Crystal record: BaSrMgSb2 (Cmc21)

BaSrMgSb2 was built from BaSrZnP2 (Cmc21; itself a constructed crystal) by replacing Zn by Hg, then replacing P by Sb, then replacing Hg by Mg.

r2SCAN: meta-GGA DFT, gave the structure
HSE06: hybrid DFT, relaxed for itself
PBEsol: plane-wave DFT, relaxed for itself
MACE-MPA-0: machine-learned potential, relaxed for itself

Computing times, on virtual CPUs of a shared AMD EPYC server
Method | k-points | One run
r2SCAN | 7×5×7 | 3.7 min on 1 CPU
PBEsol | 7×5×7 | 2.3 min on 1 CPU
HISS | 7×5×7 | 76 s on 16 CPUs
HSE06 | 7×5×7 | 59 s on 16 CPUs
MACE-MPA-0 | n/a | under 1 s on 1 CPU
One run is the wall time to compute the 10-atom cell from scratch, at fixed geometry with those k-points, plus any analysis of its bands, orbitals and charges, which differs between methods.

Spin-orbit coupling is left out of the properties listed below, though the crystal holds Sb.

The crystal is orthorhombic (Cmc21). Its primitive cell in fractional coordinates:
a, b, c = 4.867, 7.931, 9.65 Å; α, β, γ = 90°, 75.4°, 90°
Sb 0.1647 0.0812 0.6706
Sb 0.8353 0.5812 0.3294
Sb 0.4404 0.0385 0.1192
Sb 0.5596 0.5385 0.8808
Mg 0.4078 0.67 0.1845
Mg 0.5922 0.17 0.8155
Sr 0.0259 0.8271 0.9481
Sr 0.9741 0.3271 0.0519
Ba 0.2017 0.5185 0.5965
Ba 0.7983 0.0185 0.4035

At 0 K, r2SCAN finds no imaginary vibration at the zone centre.

Property | r2SCAN | HSE06 | PBEsol | MACE-MPA-0
Band gap (eV) | 0.94 | 1.12 | 0.49 | n/a
Formation energy (eV/atom) | −1.173 | −1.120 | −0.978 | −0.942
Volume per atom (Å³) | 36.04 | 35.89 | 34.58 | 35.87
Bulk modulus (GPa) | n/a | n/a | 32 | 27
Harmonic-mean electron mass (m_e) | 0.305 | 0.286 | 0.267 | n/a
Harmonic-mean hole mass (m_e) | 0.39 | 0.37 | 0.33 | n/a

In r2SCAN the gap is indirect; the valence edge is mainly Sb p.